Relaxed crystal structures

Fe4C13O12S4 (P-1), relaxed in r2SCAN+rVV10:
{"group": "P-1", "cell": {"a": 8.742, "b": 10.551, "c": 12.255, "alpha": 101.35, "beta": 92.58, "gamma": 109.02}, "sites": [["Fe", "2i", 0.0324, 0.2674, 0.1879], ["Fe", "2i", 0.1419, 0.3374, 0.3898], ["Fe", "2i", 0.3507, 0.8078, 0.2445], ["Fe", "2i", 0.4261, 0.284, 0.7983], ["C", "2i", 0.026, 0.2972, 0.0509], ["C", "2i", 0.0457, 0.7077, 0.554], ["C", "2i", 0.0367, 0.0983, 0.1534], ["C", "2i", 0.152, 0.7923, 0.2793], ["C", "2i", 0.1801, 0.7911, 0.8026], ["C", "2i", 0.175, 0.1874, 0.4121], ["C", "2i", 0.2665, 0.4557, 0.5091], ["C", "2i", 0.2719, 0.1374, 0.7165], ["C", "2i", 0.2812, 0.53, 0.257], ["C", "2i", 0.3344, 0.4131, 0.8133], ["C", "2i", 0.3485, 0.885, 0.1292], ["C", "2i", 0.3709, 0.2295, 0.9225], ["C", "2i", 0.4523, 0.9667, 0.3399], ["O", "2i", 0.0187, 0.3127, 0.9611], ["O", "2i", 0.0248, 0.7869, 0.3019], ["O", "2i", 0.0391, -0.0117, 0.1315], ["O", "2i", 0.1686, 0.7372, 0.5192], ["O", "2i", 0.1776, 0.038, 0.6645], ["O", "2i", 0.1941, 0.0897, 0.4272], ["O", "2i", 0.2731, 0.4948, 0.8268], ["O", "2i", 0.317, 0.8293, 0.7959], ["O", "2i", 0.3338, 0.1923, 1.0023], ["O", "2i", 0.3428, 0.5295, 0.589], ["O", "2i", 0.3454, 0.9305, 0.052], ["O", "2i", 0.4833, 0.9307, 0.5982], ["S", "2i", 0.0731, 0.4778, 0.295], ["S", "2i", 0.3021, 0.3616, 0.2501], ["S", "2i", 0.3107, 0.5997, 0.1311], ["S", "2i", 0.4314, 0.6813, 0.3497]]}

Fe2(SO4)3 (R-3), relaxed in r2SCAN+rVV10:
{"group": "R-3", "cell": {"a": 8.181, "c": 22.292}, "sites": [["Fe", "6c", 0, 0, 0.1499], ["Fe", "6c", 0, 0, 0.3563], ["S", "18f", 0.2878, -0.0029, 0.2491], ["O", "18f", 0.1403, -0.087, 0.2024], ["O", "18f", 0.2059, 0.0091, 0.3066], ["O", "18f", 0.4351, 0.1898, 0.2324], ["O", "18f", 0.3725, -0.1236, 0.2559]]}

Na3Fe3Te2O12 (Ia-3d), relaxed in r2SCAN+rVV10:
{"group": "Ia-3d", "cell": {"a": 12.481}, "sites": [["Te", "16a", 0, 0, 0], ["Na", "24c", 0.125, 0, 0.25], ["Fe", "24d", 0.375, 0, 0.25], ["O", "96h", -0.0304, 0.0457, 0.1441]]}

Ba4Fe6O12(SeO4) (I-43m), relaxed in r2SCAN+rVV10:
{"group": "I-43m", "cell": {"a": 9.988}, "sites": [["Ba", "8c", 0.2528, 0.2528, 0.2528], ["Fe", "12d", 0.25, 0.5, 0], ["Se", "2a", 0, 0, 0], ["O", "24g", 0.1614, 0.1614, 0.5015], ["O", "8c", 0.4048, 0.4048, 0.4048]]}

Na12Fe12Te7SeO48 (R-3), relaxed in r2SCAN+rVV10:
{"group": "R-3", "cell": {"a": 17.568, "c": 10.799}, "sites": [["Se", "3a", 0, 0, 0], ["Te", "3b", 0, 0, 0.5], ["Te", "9e", 0.5, 0, 0], ["Te", "9d", 0.5, 0, 0.5], ["Na", "18f", -0.0007, 0.1231, 0.248], ["Na", "18f", -0.0001, 0.3748, 0.7483], ["Fe", "18f", -0.1672, 0.0418, 0.4164], ["Fe", "18f", -0.2045, -0.041, 0.0808], ["O", "18f", 0.0789, 0.0862, 0.0999], ["O", "18f", -0.1547, 0.2677, 0.7528], ["O", "18f", 0.2818, 0.0453, 0.6197], ["O", "18f", -0.2096, -0.4062, 0.5207], ["O", "18f", -0.0069, -0.0909, 0.3932], ["O", "18f", -0.4224, -0.2687, 0.7485], ["O", "18f", 0.2333, -0.0445, 0.8775], ["O", "18f", 0.1931, 0.4034, 0.9809]]}

FeAsO4 (P3121), relaxed in r2SCAN+rVV10:
{"group": "P3_121", "cell": {"a": 5.045, "c": 11.516}, "sites": [["Fe", "3a", 0.4453, 0, "1/3"], ["As", "3b", 0.4396, 0, "5/6"], ["O", "6c", 0.4042, 0.3273, 0.3843], ["O", "6c", 0.3912, 0.2957, 0.8709]]}

Na5Fe4(AsO4)5(SeO4) (I-4c2), relaxed in r2SCAN+rVV10:
{"group": "I-4c2", "cell": {"a": 12.202, "c": 12.133}, "sites": [["Se", "4b", 0, 0, 0], ["As", "4c", 0, 0.5, 0.25], ["As", "16i", 0.3743, 0.7512, 0.8758], ["Na", "4d", 0, 0.5, 0], ["Na", "16i", 0.1237, 0.7508, 0.874], ["Fe", "16i", -0.0023, 0.7489, 0.6277], ["O", "16i", -0.0395, 0.7952, 0.7775], ["O", "16i", 0.039, 0.7009, 0.4737], ["O", "16i", 0.1517, 0.7131, 0.6731], ["O", "16i", -0.1529, 0.7884, 0.5758], ["O", "16i", 0.0517, 0.9044, 0.5808], ["O", "16i", -0.0507, 0.5961, 0.663]]}

NaFe2(AsO4)(SO4)2 (P-1), relaxed in r2SCAN+rVV10:
{"group": "P-1", "cell": {"a": 8.795, "b": 8.822, "c": 8.846, "alpha": 57.56, "beta": 57.5, "gamma": 56.91}, "sites": [["Na", "1a", 0, 0, 0], ["Na", "1h", 0.5, 0.5, 0.5], ["Fe", "2i", 0.1388, 0.1438, 0.1592], ["Fe", "2i", 0.3637, 0.3496, 0.3536], ["As", "2i", 0.5528, 0.9578, 0.2503], ["S", "2i", 0.2539, 0.5311, 0.9554], ["S", "2i", 0.9607, 0.2501, 0.5371], ["O", "2i", 0.3343, 1.004, 0.2639], ["O", "2i", 0.5441, 0.1165, 0.3075], ["O", "2i", 0.7236, 0.9762, 0.0313], ["O", "2i", 0.6213, 0.7307, 0.4015], ["O", "2i", 0.2119, 0.3767, 0.9805], ["O", "2i", 0.3201, 0.4764, 0.104], ["O", "2i", 0.0798, 0.7091, 0.9588], ["O", "2i", 0.4073, 0.5659, 0.7664], ["O", "2i", 0.9506, 0.2675, 0.3667], ["O", "2i", 0.116, 0.3075, 0.485], ["O", "2i", 1.0001, 0.0495, 0.6738], ["O", "2i", 0.7724, 0.3748, 0.6323]]}

FeAsO4 (P21/c), relaxed in r2SCAN+rVV10:
{"group": "P2_1/n", "cell": {"a": 7.511, "b": 8.093, "c": 5.015, "beta": 104.06}, "sites": [["Fe", "4e", 0.1748, 0.461, 0.7641], ["As", "4e", 0.0767, 0.2018, 0.2245], ["O", "4e", 0.0253, 0.3744, 0.3903], ["O", "4e", 0.1359, 0.2624, 0.9373], ["O", "4e", 0.2564, 0.1032, 0.4244], ["O", "4e", 0.8936, 0.0761, 0.1574]]}

NaFe2SbO4(SO4)2 (P-1), relaxed in r2SCAN+rVV10:
{"group": "P-1", "cell": {"a": 8.927, "b": 8.886, "c": 8.918, "alpha": 58.01, "beta": 57.66, "gamma": 56.49}, "sites": [["Na", "1a", 0, 0, 0], ["Na", "1h", 0.5, 0.5, 0.5], ["Fe", "2i", 0.1236, 0.1457, 0.1681], ["Fe", "2i", 0.3598, 0.3682, 0.3465], ["Sb", "2i", 0.556, 0.9548, 0.2565], ["S", "2i", 0.2612, 0.5163, 0.9535], ["S", "2i", 0.9732, 0.2424, 0.5385], ["O", "2i", 0.3187, 0.0036, 0.2682], ["O", "2i", 0.551, 0.1301, 0.317], ["O", "2i", 0.7473, 0.9748, 0.0183], ["O", "2i", 0.6349, 0.6997, 0.412], ["O", "2i", 0.2104, 0.3689, 0.981], ["O", "2i", 0.325, 0.4586, 0.1038], ["O", "2i", 0.0965, 0.7006, 0.9476], ["O", "2i", 0.4213, 0.5359, 0.7721], ["O", "2i", 0.9455, 0.2771, 0.3717], ["O", "2i", 0.1311, 0.2937, 0.4829], ["O", "2i", 0.0192, 0.0385, 0.6602], ["O", "2i", 0.7943, 0.357, 0.6515]]}

CaFe4(AsO4)2(SO4)4 (P-1), relaxed in r2SCAN+rVV10:
{"group": "P-1", "cell": {"a": 8.807, "b": 8.938, "c": 8.974, "alpha": 55.3, "beta": 55.76, "gamma": 54.87}, "sites": [["Ca", "1h", 0.5, 0.5, 0.5], ["Fe", "2i", 0.1446, 0.1342, 0.1631], ["Fe", "2i", 0.3541, 0.3563, 0.3465], ["As", "2i", 0.5425, 0.9535, 0.2529], ["S", "2i", 0.2524, 0.5253, 0.9668], ["S", "2i", 0.9557, 0.2492, 0.5351], ["O", "2i", 0.3237, -0.0414, 0.3049], ["O", "2i", 0.5182, 0.1223, 0.3031], ["O", "2i", 0.6958, 0.9822, 0.0246], ["O", "2i", 0.637, 0.7222, 0.4033], ["O", "2i", 0.2885, 0.3235, 1.0106], ["O", "2i", 0.3003, 0.5289, 0.0973], ["O", "2i", 0.0461, 0.6561, 0.9826], ["O", "2i", 0.387, 0.5941, 0.7639], ["O", "2i", 0.9434, 0.2795, 0.3613], ["O", "2i", 0.1018, 0.3193, 0.4803], ["O", "2i", 0.0103, 0.0415, 0.6637], ["O", "2i", 0.7556, 0.367, 0.638]]}

CaFe4(AsO4)2(SO4)4 (Fddd), relaxed in r2SCAN+rVV10:
{"group": "Fddd", "origin": 2, "cell": {"a": 16.683, "b": 16.866, "c": 11.881}, "sites": [["Ca", "8a", 0.125, 0.125, 0.125], ["Fe", "16c", 0, 0, 0], ["Fe", "16d", 0.5, 0.5, 0.5], ["As", "16g", 0.125, 0.125, 0.3868], ["S", "32h", -0.0614, 0.0626, 0.2499], ["O", "32h", 0.0016, 0.0486, 0.1602], ["O", "32h", 0.0553, -0.1051, 0.0411], ["O", "32h", 0.0981, 0.0542, -0.0392], ["O", "32h", -0.0453, 0.0047, 0.3395], ["O", "32h", 0.1086, -0.0508, 0.4512], ["O", "32h", -0.048, -0.1005, 0.5312]]}

CaFe4(AsO4)2(SO4)4 (P1), relaxed in r2SCAN+rVV10:
{"group": "P1", "cell": {"a": 8.913, "b": 8.905, "c": 8.966, "alpha": 54.86, "beta": 55.54, "gamma": 55.12}, "sites": [["Ca", "1a", 0.5008, 0.5179, 0.491], ["Fe", "1a", 0.1592, 0.1384, 0.1535], ["Fe", "1a", 0.8506, 0.8612, 0.8517], ["Fe", "1a", 0.3517, 0.3574, 0.3501], ["Fe", "1a", 0.6482, 0.6474, 0.6472], ["As", "1a", 0.5432, 0.9583, 0.2451], ["As", "1a", 0.251, 0.5375, 0.9646], ["S", "1a", 0.9621, 0.2511, 0.5343], ["S", "1a", 0.4652, 0.0454, 0.7453], ["S", "1a", 0.7471, 0.4689, 0.0429], ["S", "1a", 0.0424, 0.7497, 0.4719], ["O", "1a", 0.3373, 0.9406, 0.2977], ["O", "1a", 0.5024, 0.1218, 0.3126], ["O", "1a", 0.6811, 1.0116, 0.0101], ["O", "1a", 0.6531, 0.7289, 0.387], ["O", "1a", 0.2986, 0.3125, -0.0086], ["O", "1a", 0.3029, 0.5347, 0.1184], ["O", "1a", 0.0184, 0.6844, 0.9941], ["O", "1a", 0.4025, 0.623, 0.7338], ["O", "1a", 0.9725, 0.2879, 0.3455], ["O", "1a", 0.1009, 0.3112, 0.5079], ["O", "1a", 0.0021, 0.0419, 0.6603], ["O", "1a", 0.7595, 0.3721, 0.6276], ["O", "1a", 0.6547, 0.0341, 0.7082], ["O", "1a", 0.4943, 0.8976, 0.6943], ["O", "1a", 0.3316, 0.0138, 0.9485], ["O", "1a", 0.3769, 0.2495, 0.6163], ["O", "1a", 0.7086, 0.6668, 1.0157], ["O", "1a", 0.6982, 0.4833, 0.9021], ["O", "1a", 0.951, 0.3358, 0.0227], ["O", "1a", 0.6159, 0.3903, 0.247], ["O", "1a", 0.0317, 0.724, 0.6552], ["O", "1a", 0.8987, 0.6888, 0.5088], ["O", "1a", 1.0088, 0.9545, 0.3309], ["O", "1a", 0.2438, 0.6178, 0.3917]]}
